Relaxed structures from a DFT study of interstitial H in amorphous In-Ga oxide (In:Ga = 2:1)

They can include metastable forms and reference structures, such as a clean host or a free molecule. Learned potentials proposed many of the starting structures, and made any amorphous part.

A periodic cell (Ga24HIn48O108, charge +1), relaxed in r2SCAN:
181
Lattice="13.1881 0 0 0 13.1881 0 0 0 13.1881" pbc="T T T"
In 2.428 0.807 0.242
In 8.353 0.993 0.24
O 7.487 7.373 0.387
O 11.831 10.563 0.385
In 0.569 11.242 0.487
O 10.516 8.158 0.605
O 2.602 11.892 0.618
O 10.23 12.837 0.561
O 2.456 6.938 0.783
Ga 8.777 8.575 0.931
O 8.12 10.29 0.91
O 11.926 3.16 0.98
O 3.795 3.657 0.956
Ga 0.618 7.059 0.97
In 11.719 1.05 1.112
In 10.001 4.057 1.07
Ga 3.904 10.775 1.24
O 0.597 0.442 1.316
O 6.45 2.051 1.328
Ga 0.265 4.054 1.304
O 7.6 4.809 1.435
O 9.504 2.146 1.708
O 0.319 8.725 1.672
Ga 11.687 9.248 1.682
O 5.577 8.456 1.899
O 7.699 12.978 1.873
O 3.539 0.898 2.086
O 13.034 5.777 2.097
In 9.406 11.833 2.209
O 5.209 11.415 2.341
In 5.716 0.294 2.396
Ga 6.889 3.447 2.44
In 6.857 6.68 2.415
In 3.606 7.6 2.446
O 4.808 5.972 2.542
O 1.286 3.549 2.716
O 3.122 9.664 2.667
O 0.615 11.263 2.702
O 10.078 5.254 2.783
O 8.286 8.288 2.751
In 6.771 10.039 2.812
In 3.301 2.899 2.92
O 10.843 10.444 2.944
O 10.993 0.187 3.075
In 1.804 13.067 3.134
O 11.548 8.043 3.228
O 5.316 3.482 3.456
Ga 11.456 6.235 3.463
In 1.038 9.313 3.578
In 9.64 1.72 3.717
O 1.954 7.308 3.871
O 8.398 10.802 3.914
O 7.918 3.077 3.98
In 1.263 5.261 3.95
In 9.791 8.838 4.096
In 12.1 11.873 4.084
O 6.97 5.76 4.239
Ga 4.943 5.282 4.293
Ga 3.886 10.327 4.282
O 5.66 0.714 4.408
O 2.482 1.522 4.482
O 3.122 4.5 4.519
O 3.112 11.947 4.498
In 8.92 4.957 4.631
O 5.579 9.832 4.693
O 10.56 3.326 4.752
O 12.598 5.571 4.779
O 0.475 13.028 4.838
O 9.993 6.774 5.012
O 8.775 0.468 5.121
O 13.128 10.207 5.134
In 6.174 2.581 5.228
O 4.607 6.909 5.34
O 2.588 9.537 5.407
In 4.022 0.282 5.637
In 8.929 11.597 5.829
Ga 1.129 1.28 5.86
O 5.399 4.445 6.006
In 2.743 7.504 5.979
O 11.011 11.836 5.964
O 9.812 9.392 6.097
Ga 11.342 2.982 6.33
In 1.458 11.285 6.266
Ga 6.317 9.594 6.373
O 7.237 8.045 6.457
O 4.478 2.107 6.607
In 3.314 3.891 6.609
O 1.657 5.77 6.646
Ga 8.799 1.265 6.745
O 12.43 1.499 6.713
In 12.737 6.24 6.715
In 6.186 6.252 6.676
O 1.514 2.823 6.841
O 8.237 5.386 6.765
In 11.777 9.906 6.786
O 7.178 11.142 6.846
O 2.172 0.019 6.865
In 9.239 7.447 6.904
O 7.254 2.208 7.013
O 12.983 8.218 7.274
O 9.858 2.638 7.35
O 4.877 12.651 7.447
O 12.13 4.217 7.519
O 9.338 13.013 7.717
O 12.97 11.463 7.776
In 11.516 12.994 7.913
O 10.95 6.666 7.957
O 2.979 7.732 8.045
O 5.403 9.613 8.111
In 8.318 3.841 8.176
O 2.392 10.702 8.188
In 5.589 1.746 8.324
Ga 6.184 11.621 8.45
In 0.221 2.697 8.475
O 3.818 4.678 8.502
Ga 3.561 9.351 8.618
In 3.14 12.713 8.713
In 2.179 5.892 8.798
O 5.936 6.505 8.773
O 11.088 9.488 8.769
O 8.716 8.269 8.905
Ga 11.338 5.128 9.04
Ga 12.195 7.965 9.09
O 6.641 0.172 9.295
O 13.14 6.137 9.26
O 6.6 3.391 9.371
O 12.27 1.225 9.483
O 9.496 5 9.492
In 6.691 8.269 9.513
O 3.918 1.371 9.603
Ga 9.595 10.108 9.647
O 7.776 10.918 9.582
In 0.539 10.952 9.685
In 8.691 13.051 9.747
O 8.984 2.037 9.845
O 1.516 3.617 9.815
O 10.551 11.948 9.809
O 1.428 12.826 9.842
O 4.664 11.618 9.919
Ga 9.261 6.807 9.972
O 0.313 8.945 10.034
In 5.273 5.03 10.147
O 11.907 3.992 10.415
O 3.492 9.176 10.453
O 10.941 7.241 10.606
Ga 2.811 2.463 10.696
O 2.2 6.199 10.939
O 7.729 6.81 10.915
Ga 0.13 0.497 10.995
In 10.745 2.376 10.993
Ga 7.687 2.811 10.994
In 5.375 0.122 11.111
In 0.394 4.992 11.179
In 1.77 8.162 11.237
O 3.945 3.799 11.34
O 6.225 9.235 11.312
Ga 4.662 10.375 11.36
O 9.54 9.983 11.514
O 12.982 11.881 11.575
O 1.466 1.616 11.726
O 6.637 4.175 11.806
O 8.607 12.73 11.808
O 6.735 1.514 11.899
In 7.652 10.852 12.004
In 10.835 11.718 12.029
O 11.819 1.03 12.107
O 4.885 6.296 12.076
O 4.066 1.209 12.287
O 9.138 2.879 12.357
Ga 11.102 7.023 12.432
O 5.716 11.663 12.362
O 12.945 6.829 12.51
In 7.893 5.577 12.576
O 1.535 9.661 12.581
O 9.998 5.575 12.789
In 5.258 2.836 12.909
In 3.212 5.236 12.872
In 5.543 8.017 12.932
H 2.476 9.689 12.861
O 1.209 4.431 12.979
O 4.099 9.591 13.036

A periodic cell (Ga24HIn48O108, charge +1), relaxed in r2SCAN:
181
Lattice="13.1881 0 0 0 13.1881 0 0 0 13.1881" pbc="T T T"
In 2.488 0.804 0.233
In 8.334 0.996 0.241
O 7.509 7.377 0.374
O 11.823 10.644 0.426
In 0.606 11.218 0.471
O 10.543 8.182 0.591
O 2.636 11.876 0.58
O 10.219 12.941 0.578
O 2.453 6.912 0.795
O 3.751 3.612 0.925
Ga 8.797 8.568 0.934
O 8.152 10.288 0.906
Ga 0.618 7.054 0.968
In 11.847 0.984 1.095
O 11.864 3.095 1.136
In 9.98 4.073 1.084
Ga 3.918 10.751 1.23
O 0.675 0.439 1.311
O 6.396 2.001 1.314
Ga 0.231 4.03 1.336
O 7.603 4.806 1.433
O 0.317 8.731 1.657
Ga 11.693 9.278 1.684
O 9.054 2.361 1.848
O 7.689 12.944 1.849
O 5.589 8.438 1.892
O 3.56 0.876 2.092
O 12.999 5.772 2.077
In 9.408 11.845 2.201
In 5.715 0.268 2.402
Ga 7.119 3.301 2.42
In 6.87 6.648 2.399
O 5.209 11.388 2.351
O 4.82 5.944 2.514
In 3.622 7.574 2.455
O 1.309 3.554 2.718
O 8.299 8.278 2.746
O 3.13 9.645 2.656
O 0.638 11.27 2.69
O 10.073 5.293 2.789
In 6.785 10.018 2.806
In 3.361 2.902 2.912
O 11.027 0.26 3.045
O 10.852 10.481 2.954
In 1.842 13.067 3.137
O 11.549 8.068 3.222
O 5.421 3.464 3.411
Ga 11.486 6.25 3.434
In 1.052 9.312 3.568
In 9.7 1.773 3.737
O 1.956 7.297 3.858
O 8.406 10.797 3.911
In 1.296 5.242 3.972
O 7.961 3.122 4.129
In 9.792 8.846 4.1
In 12.117 11.899 4.073
Ga 5.004 5.248 4.259
O 6.985 5.828 4.273
Ga 3.902 10.316 4.266
O 5.69 0.69 4.416
O 2.526 1.523 4.482
O 3.17 4.478 4.498
O 3.124 11.933 4.507
O 10.661 3.363 4.723
In 8.936 5.002 4.653
O 5.593 9.823 4.689
O 12.623 5.604 4.762
O 0.486 13.061 4.81
O 10.015 6.805 5.034
O 8.823 0.47 5.098
O 13.15 10.224 5.121
In 6.181 2.578 5.224
O 4.614 6.897 5.304
O 2.605 9.525 5.395
In 4.046 0.274 5.639
In 8.947 11.602 5.823
Ga 1.16 1.285 5.85
O 11.033 11.851 5.948
O 5.419 4.444 6.003
In 2.764 7.494 5.966
O 9.822 9.416 6.101
Ga 11.372 2.984 6.323
In 1.484 11.275 6.261
Ga 6.329 9.608 6.37
O 7.252 8.066 6.487
O 4.495 2.1 6.609
In 3.345 3.89 6.597
O 1.672 5.759 6.621
In 6.205 6.266 6.639
Ga 8.809 1.267 6.724
O 12.452 1.499 6.724
In 12.748 6.246 6.704
O 1.534 2.83 6.827
O 8.257 5.411 6.777
In 11.796 9.915 6.772
O 7.191 11.154 6.842
O 2.184 0.012 6.859
In 9.256 7.469 6.919
O 7.263 2.191 7.022
O 9.862 2.654 7.308
O 12.996 8.223 7.263
O 4.888 12.64 7.448
O 12.152 4.22 7.517
O 9.355 13.021 7.706
O 12.986 11.466 7.764
In 11.532 12.998 7.907
O 10.972 6.668 7.96
O 2.984 7.718 8.038
O 5.413 9.616 8.106
In 8.324 3.843 8.159
O 2.404 10.692 8.182
In 5.605 1.747 8.328
Ga 6.197 11.617 8.448
In 0.243 2.692 8.464
O 3.826 4.662 8.503
Ga 3.571 9.338 8.609
In 3.157 12.704 8.709
In 2.187 5.872 8.79
O 5.934 6.499 8.75
O 11.107 9.493 8.758
O 8.736 8.269 8.921
Ga 11.352 5.122 9.033
Ga 12.204 7.962 9.078
O 6.656 0.165 9.294
O 13.162 6.135 9.254
O 6.621 3.392 9.373
O 12.291 1.225 9.488
O 9.511 4.991 9.482
In 6.7 8.255 9.492
O 3.929 1.366 9.591
Ga 9.618 10.107 9.646
O 7.801 10.917 9.579
In 0.541 10.943 9.673
In 8.707 13.046 9.737
O 9.013 2.032 9.841
O 1.525 3.613 9.814
O 10.576 11.96 9.8
O 1.443 12.809 9.833
O 4.68 11.612 9.921
Ga 9.27 6.792 9.974
O 0.32 8.938 10.029
In 5.292 5.03 10.143
O 11.914 3.992 10.416
O 3.506 9.162 10.444
O 10.95 7.238 10.603
Ga 2.834 2.463 10.682
O 2.211 6.178 10.946
O 7.726 6.777 10.897
Ga 0.17 0.487 10.986
In 10.776 2.356 10.984
Ga 7.721 2.808 10.99
In 5.407 0.109 11.111
In 0.397 4.99 11.178
In 1.779 8.146 11.22
O 3.961 3.797 11.335
O 6.244 9.217 11.299
Ga 4.684 10.359 11.35
O 9.576 9.989 11.512
O 12.996 11.872 11.573
O 1.507 1.601 11.719
O 6.667 4.159 11.81
O 8.65 12.711 11.805
O 6.774 1.506 11.887
In 7.675 10.834 11.994
In 10.836 11.755 12.031
O 11.879 1.036 12.111
O 4.891 6.271 12.086
O 4.113 1.206 12.275
O 9.191 2.85 12.372
Ga 11.119 7.029 12.428
O 5.745 11.644 12.356
O 12.963 6.842 12.496
In 7.904 5.576 12.58
O 1.555 9.632 12.579
O 10.017 5.579 12.793
H 2.499 9.663 12.849
In 5.277 2.846 12.912
In 3.193 5.216 12.871
In 5.554 7.998 12.925
O 1.155 4.407 12.995
O 4.117 9.573 13.023

A periodic cell (Ga24HIn48O108, charge +1), relaxed in HSE06:
181
Lattice="13.1881 0 0 0 13.1881 0 0 0 13.1881" pbc="T T T"
In 2.471 0.772 0.237
In 8.39 0.994 0.235
O 7.484 7.363 0.387
O 11.881 10.55 0.375
In 0.611 11.213 0.484
O 10.28 12.832 0.549
O 10.508 8.18 0.571
O 2.629 11.865 0.582
O 2.464 6.906 0.808
Ga 8.772 8.562 0.933
O 8.131 10.28 0.9
O 11.958 3.141 1.015
O 3.839 3.673 0.953
Ga 0.628 7.06 0.969
In 11.771 1.033 1.103
In 10.042 4.04 1.077
Ga 3.934 10.765 1.23
O 0.637 0.431 1.315
O 6.448 2.051 1.343
Ga 0.293 4.061 1.292
O 7.573 4.818 1.442
O 9.507 2.151 1.713
O 0.311 8.701 1.72
Ga 11.689 9.241 1.673
O 5.583 8.452 1.882
O 7.736 12.99 1.86
O 3.546 0.896 2.087
O 13.064 5.768 2.098
In 9.43 11.838 2.191
O 5.252 11.424 2.302
In 5.751 0.297 2.4
Ga 6.884 3.451 2.447
In 6.845 6.675 2.417
In 3.612 7.603 2.433
O 4.808 5.991 2.579
O 1.331 3.574 2.698
O 8.272 8.286 2.748
O 3.16 9.668 2.667
O 0.653 11.266 2.698
O 10.095 5.211 2.796
In 6.781 10.033 2.798
In 3.32 2.902 2.911
O 10.857 10.452 2.929
O 11.013 0.189 3.065
In 1.823 13.073 3.139
O 11.481 8.023 3.187
O 5.313 3.485 3.47
Ga 11.431 6.231 3.5
In 1.077 9.334 3.579
In 9.658 1.722 3.711
In 1.277 5.283 3.921
O 1.983 7.323 3.875
O 8.41 10.804 3.893
O 7.917 3.072 3.981
In 9.78 8.842 4.078
In 12.116 11.873 4.074
O 6.976 5.753 4.232
Ga 4.941 5.285 4.312
Ga 3.905 10.329 4.29
O 5.667 0.728 4.402
O 2.493 1.521 4.477
O 3.116 4.51 4.54
O 3.148 11.955 4.489
In 8.909 4.946 4.624
O 5.6 9.84 4.692
O 10.557 3.31 4.771
O 12.632 5.614 4.781
O 0.489 13.025 4.832
O 9.986 6.751 5
O 8.81 0.475 5.124
O 13.149 10.212 5.126
In 6.179 2.587 5.23
O 4.622 6.9 5.376
O 2.601 9.543 5.4
In 4.039 0.289 5.633
In 8.94 11.605 5.801
Ga 1.151 1.274 5.856
O 11.012 11.817 5.944
O 5.408 4.443 6.014
In 2.763 7.508 5.972
O 9.828 9.368 6.069
Ga 11.343 2.975 6.345
In 1.464 11.288 6.262
Ga 6.346 9.591 6.372
O 7.246 8.034 6.462
O 4.494 2.107 6.612
In 3.327 3.885 6.615
Ga 8.811 1.266 6.749
O 12.438 1.497 6.711
O 1.666 5.803 6.668
In 6.2 6.245 6.684
In 12.758 6.241 6.728
O 1.535 2.809 6.844
O 8.236 5.38 6.76
In 11.777 9.906 6.767
O 7.207 11.14 6.838
O 2.195 0.008 6.852
In 9.25 7.438 6.892
O 7.262 2.198 7.005
O 12.963 8.225 7.27
O 9.854 2.646 7.355
O 4.903 12.668 7.447
O 12.146 4.208 7.526
O 9.376 13.028 7.724
O 12.965 11.466 7.76
O 10.96 6.656 7.942
In 11.533 13.004 7.912
O 2.994 7.762 8.032
O 5.432 9.616 8.107
In 8.322 3.845 8.167
O 2.409 10.716 8.168
In 5.61 1.727 8.318
Ga 6.212 11.626 8.446
In 0.243 2.697 8.463
O 3.803 4.682 8.506
Ga 3.588 9.377 8.6
O 11.07 9.485 8.742
In 3.164 12.717 8.706
In 2.201 5.931 8.785
O 5.941 6.478 8.782
O 8.712 8.235 8.895
Ga 11.353 5.13 9.038
Ga 12.19 7.974 9.077
O 13.149 6.147 9.245
O 6.67 0.173 9.296
O 6.625 3.376 9.367
O 12.307 1.231 9.473
O 9.509 4.997 9.468
In 6.709 8.225 9.517
O 3.942 1.369 9.603
Ga 9.615 10.137 9.644
O 7.818 10.939 9.573
In 0.543 10.971 9.655
O 1.509 3.592 9.828
O 10.581 11.959 9.818
O 1.444 12.82 9.816
In 8.721 13.056 9.756
O 9.02 2.025 9.869
O 4.692 11.627 9.906
Ga 9.272 6.794 9.966
O 0.304 8.976 10.023
In 5.282 5.001 10.146
O 11.906 4.022 10.439
O 3.489 9.214 10.434
O 10.946 7.23 10.605
Ga 2.823 2.463 10.683
O 2.191 6.23 10.915
O 7.755 6.788 10.927
Ga 0.161 0.499 10.989
In 10.774 2.386 11
Ga 7.714 2.803 10.999
In 5.412 0.122 11.109
In 0.414 5.003 11.164
In 1.779 8.194 11.187
O 3.957 3.789 11.34
O 6.245 9.218 11.288
Ga 4.698 10.372 11.338
O 9.565 10.005 11.504
O 13.014 11.881 11.567
O 1.525 1.573 11.725
O 6.656 4.167 11.803
O 8.632 12.731 11.812
O 6.766 1.512 11.908
In 7.686 10.855 11.997
In 10.875 11.703 12.029
O 11.866 1.059 12.102
O 4.877 6.298 12.071
O 4.121 1.181 12.31
O 5.76 11.65 12.322
O 9.168 2.873 12.361
Ga 11.102 7.009 12.434
O 12.937 6.809 12.527
In 7.902 5.565 12.593
O 1.563 9.567 12.652
O 9.997 5.569 12.821
In 5.278 2.825 12.91
In 3.226 5.228 12.874
In 5.558 8.011 12.915
H 2.512 9.618 12.888
O 1.225 4.429 12.956
O 4.136 9.592 13.018

A periodic cell (Ga24HIn48O108, charge +1), relaxed in r2SCAN:
181
Lattice="13.1881 0 0 0 13.1881 0 0 0 13.1881" pbc="T T T"
In 2.485 0.766 0.204
In 8.314 0.982 0.249
O 7.509 7.359 0.381
O 11.813 10.652 0.45
In 0.582 11.312 0.541
O 2.626 11.835 0.458
O 10.529 8.187 0.589
O 10.196 12.944 0.591
O 2.427 6.98 0.675
O 3.763 3.633 0.928
Ga 8.788 8.559 0.948
O 8.147 10.28 0.902
Ga 0.587 7.042 0.982
In 11.825 0.988 1.091
O 11.854 3.092 1.118
In 9.957 4.056 1.09
Ga 3.852 10.659 1.12
O 0.651 0.38 1.28
O 6.376 1.979 1.324
Ga 0.229 4.018 1.312
O 7.58 4.787 1.425
O 0.288 8.697 1.716
Ga 11.678 9.276 1.702
O 9.045 2.335 1.849
O 5.565 8.451 1.84
O 7.651 12.899 1.841
O 3.514 0.863 2.082
O 13.033 5.743 2.108
In 9.4 11.847 2.216
O 5.13 11.344 2.281
In 5.669 0.229 2.38
Ga 7.089 3.291 2.422
In 6.849 6.643 2.389
In 3.596 7.572 2.389
O 4.798 5.952 2.491
O 3.096 9.63 2.604
O 1.291 3.504 2.697
O 0.655 11.274 2.726
O 10.061 5.272 2.791
O 8.266 8.281 2.752
In 6.766 10.037 2.767
In 3.347 2.898 2.905
O 10.848 10.491 2.974
O 11.032 0.256 3.051
O 11.486 8.061 3.219
In 1.831 13.085 3.165
O 5.397 3.473 3.408
Ga 11.427 6.254 3.501
In 1.054 9.3 3.587
In 9.7 1.773 3.739
O 1.96 7.268 3.818
In 1.26 5.223 3.928
O 8.396 10.783 3.923
O 7.939 3.106 4.125
In 9.756 8.863 4.115
In 12.111 11.892 4.098
Ga 4.975 5.257 4.247
Ga 3.9 10.33 4.192
O 6.967 5.816 4.256
O 5.654 0.699 4.39
O 2.507 1.529 4.492
O 3.14 4.485 4.488
O 3.122 11.936 4.511
In 8.906 4.983 4.646
O 10.656 3.361 4.722
O 5.589 9.843 4.652
O 12.621 5.62 4.783
O 0.48 13.055 4.835
O 10 6.785 5.013
O 8.825 0.467 5.091
O 13.141 10.209 5.135
In 6.149 2.586 5.222
O 4.628 6.912 5.268
O 2.601 9.513 5.326
In 4.035 0.285 5.647
In 8.961 11.611 5.832
Ga 1.147 1.292 5.876
In 2.767 7.48 5.913
O 5.392 4.462 5.999
O 11.041 11.834 5.974
O 9.855 9.396 6.131
In 1.492 11.277 6.245
Ga 11.364 2.983 6.326
Ga 6.346 9.624 6.328
O 7.271 8.078 6.46
O 4.472 2.122 6.608
In 3.319 3.923 6.612
O 1.695 5.76 6.646
In 6.199 6.284 6.621
Ga 8.795 1.277 6.714
O 12.443 1.501 6.728
In 12.775 6.238 6.732
O 8.245 5.412 6.763
In 11.822 9.886 6.813
O 7.193 11.175 6.817
O 2.182 0.02 6.87
O 1.526 2.836 6.85
In 9.27 7.444 6.915
O 7.243 2.193 7.009
O 9.84 2.671 7.296
O 13.053 8.216 7.297
O 12.143 4.216 7.519
O 4.903 12.68 7.456
O 9.355 13.038 7.693
O 13.011 11.456 7.774
In 11.544 12.987 7.909
O 10.985 6.668 7.951
O 3.067 7.718 7.966
O 5.447 9.635 8.07
O 2.446 10.693 8.122
In 8.307 3.853 8.156
In 5.591 1.729 8.319
Ga 6.213 11.624 8.439
In 0.236 2.725 8.49
O 3.816 4.7 8.522
Ga 3.604 9.345 8.532
O 5.985 6.507 8.742
In 3.154 12.697 8.715
In 2.209 5.965 8.818
O 8.786 8.302 8.912
O 11.239 9.496 8.862
Ga 11.335 5.125 9.026
Ga 12.34 7.954 9.147
O 13.174 6.122 9.242
O 6.666 0.171 9.301
O 6.616 3.38 9.368
O 12.324 1.208 9.483
O 9.496 5.008 9.475
In 6.737 8.281 9.47
O 3.917 1.367 9.598
Ga 9.667 10.105 9.647
O 7.814 10.911 9.565
In 0.545 10.86 9.678
In 8.713 13.05 9.725
O 9.027 2.036 9.844
O 1.52 3.637 9.838
O 10.564 11.956 9.768
O 4.707 11.625 9.91
O 1.478 12.706 9.891
Ga 9.3 6.818 9.971
In 5.291 5.031 10.123
O 0.547 8.839 10.073
O 11.919 3.997 10.405
O 3.628 9.161 10.36
O 10.983 7.216 10.617
Ga 2.815 2.479 10.669
O 7.761 6.822 10.905
Ga 0.171 0.445 10.967
In 10.784 2.367 11.001
Ga 7.724 2.8 10.986
O 2.217 6.235 10.97
In 5.411 0.105 11.117
In 0.387 5.055 11.182
O 3.967 3.785 11.333
O 6.288 9.226 11.294
Ga 4.72 10.363 11.327
In 2.146 8.231 11.464
O 9.598 9.998 11.512
O 12.935 11.851 11.544
O 1.51 1.568 11.698
O 6.662 4.16 11.794
O 8.651 12.71 11.797
O 6.777 1.504 11.892
O 4.871 6.291 12.041
In 7.691 10.831 11.986
In 10.821 11.772 12.035
O 11.872 1.017 12.106
H 0.204 9.431 12.196
O 4.135 1.189 12.302
O 9.185 2.84 12.378
O 5.739 11.622 12.369
Ga 11.081 6.998 12.45
O 1.092 9.592 12.548
In 7.896 5.571 12.563
O 12.896 6.764 12.556
In 3.186 5.2 12.842
O 9.987 5.555 12.8
In 5.277 2.845 12.913
In 5.581 7.998 12.892
O 4.011 9.468 12.901
O 1.163 4.381 12.974

A periodic cell (Ga24HIn48O108, charge +1), relaxed in HSE06:
181
Lattice="13.1881 0 0 0 13.1881 0 0 0 13.1881" pbc="T T T"
In 2.475 0.747 0.211
In 8.374 0.982 0.237
O 7.481 7.35 0.39
O 11.885 10.54 0.379
O 2.618 11.837 0.49
O 10.497 8.181 0.569
In 0.58 11.332 0.556
O 10.268 12.824 0.56
O 2.449 6.958 0.713
O 3.843 3.681 0.949
Ga 8.764 8.551 0.944
O 8.128 10.272 0.898
O 11.948 3.14 1.003
Ga 0.611 7.048 0.977
In 11.743 1.042 1.098
In 10.025 4.032 1.084
Ga 3.873 10.684 1.137
O 0.611 0.375 1.278
O 6.431 2.03 1.346
Ga 0.296 4.046 1.27
O 7.556 4.803 1.434
O 9.508 2.131 1.712
Ga 11.678 9.236 1.688
O 5.561 8.455 1.845
O 0.286 8.666 1.77
O 7.707 12.956 1.85
O 3.505 0.884 2.079
O 13.102 5.739 2.103
O 5.185 11.387 2.244
In 9.424 11.839 2.204
In 5.714 0.26 2.379
Ga 6.865 3.438 2.442
In 6.824 6.671 2.405
In 3.589 7.597 2.383
O 4.787 5.99 2.557
O 3.132 9.653 2.628
O 1.313 3.526 2.683
O 0.665 11.273 2.732
O 10.081 5.196 2.804
O 8.244 8.287 2.753
In 6.762 10.046 2.764
In 3.308 2.898 2.904
O 10.858 10.46 2.939
O 11.012 0.185 3.073
O 11.424 8.017 3.186
In 1.822 13.084 3.163
O 5.295 3.487 3.464
Ga 11.368 6.24 3.565
In 1.079 9.322 3.593
In 9.659 1.724 3.715
O 1.985 7.298 3.847
In 1.248 5.264 3.889
O 8.403 10.793 3.901
O 7.901 3.06 3.976
In 9.747 8.866 4.088
In 12.112 11.871 4.096
O 6.956 5.746 4.218
Ga 3.903 10.333 4.234
Ga 4.919 5.287 4.298
O 5.639 0.727 4.378
O 2.485 1.524 4.486
O 3.093 4.513 4.529
O 3.144 11.952 4.497
In 8.878 4.929 4.622
O 5.598 9.853 4.662
O 10.551 3.308 4.772
O 12.627 5.626 4.79
O 0.483 13.03 4.843
O 9.965 6.734 4.992
O 8.807 0.476 5.12
O 13.146 10.205 5.138
In 6.153 2.587 5.224
O 4.631 6.91 5.345
O 2.601 9.53 5.349
In 4.031 0.293 5.641
In 8.95 11.619 5.809
Ga 1.142 1.278 5.874
In 2.764 7.493 5.932
O 5.387 4.454 6.007
O 11.019 11.804 5.965
O 9.854 9.351 6.092
Ga 11.337 2.971 6.349
Ga 6.36 9.603 6.339
In 1.475 11.285 6.255
O 7.261 8.043 6.446
O 4.478 2.121 6.608
In 3.308 3.909 6.623
Ga 8.801 1.277 6.742
O 12.43 1.496 6.714
O 8.223 5.38 6.749
O 1.684 5.798 6.684
In 12.776 6.232 6.744
In 6.193 6.258 6.665
In 11.799 9.884 6.797
O 7.209 11.156 6.817
O 2.192 0.012 6.861
O 1.528 2.815 6.856
In 9.259 7.421 6.893
O 7.247 2.202 6.992
O 9.837 2.662 7.349
O 13.007 8.214 7.289
O 12.141 4.203 7.527
O 4.914 12.695 7.452
O 9.375 13.041 7.71
O 12.987 11.454 7.77
O 10.97 6.651 7.931
In 11.542 12.99 7.916
O 3.054 7.758 7.977
O 5.462 9.629 8.078
O 2.45 10.716 8.12
In 8.307 3.855 8.165
In 5.599 1.715 8.309
Ga 6.226 11.631 8.438
In 0.239 2.719 8.478
O 3.796 4.708 8.518
Ga 3.618 9.378 8.536
In 3.163 12.709 8.711
In 2.216 5.995 8.804
O 5.975 6.482 8.77
O 11.169 9.481 8.815
O 8.75 8.264 8.894
Ga 11.34 5.131 9.031
Ga 12.299 7.969 9.125
O 13.161 6.138 9.238
O 6.68 0.178 9.296
O 6.621 3.368 9.362
O 12.335 1.218 9.468
O 9.498 5.01 9.461
In 6.734 8.238 9.499
O 3.932 1.37 9.605
Ga 9.647 10.126 9.638
O 7.834 10.938 9.558
In 0.543 10.913 9.67
In 8.728 13.056 9.743
O 1.504 3.614 9.841
O 10.575 11.957 9.784
O 9.031 2.028 9.872
O 4.717 11.636 9.898
O 1.471 12.744 9.86
Ga 9.296 6.812 9.965
O 0.485 8.901 10.045
In 5.282 5.001 10.128
O 11.909 4.029 10.431
O 3.598 9.208 10.367
O 10.97 7.215 10.617
Ga 2.808 2.478 10.668
O 2.204 6.274 10.935
O 7.777 6.81 10.926
Ga 0.159 0.475 10.974
In 10.777 2.399 11.014
Ga 7.718 2.797 10.995
In 5.42 0.117 11.109
In 0.406 5.056 11.168
O 3.964 3.778 11.335
O 6.289 9.224 11.282
Ga 4.737 10.377 11.324
In 2.061 8.267 11.355
O 9.586 10.009 11.498
O 12.959 11.877 11.543
O 1.53 1.553 11.708
O 6.653 4.162 11.79
O 8.65 12.725 11.804
O 6.776 1.506 11.909
O 4.874 6.303 12.038
In 7.703 10.848 11.988
In 10.858 11.718 12.026
O 11.859 1.055 12.099
O 4.146 1.163 12.331
H 0.193 9.411 12.344
O 5.773 11.639 12.328
O 9.163 2.866 12.369
Ga 11.073 6.982 12.45
In 7.889 5.561 12.58
O 12.889 6.752 12.568
O 1.115 9.553 12.595
In 3.224 5.217 12.848
O 9.97 5.551 12.828
In 5.279 2.822 12.905
O 1.233 4.408 12.935
In 5.572 8.011 12.888
O 4.068 9.517 12.918
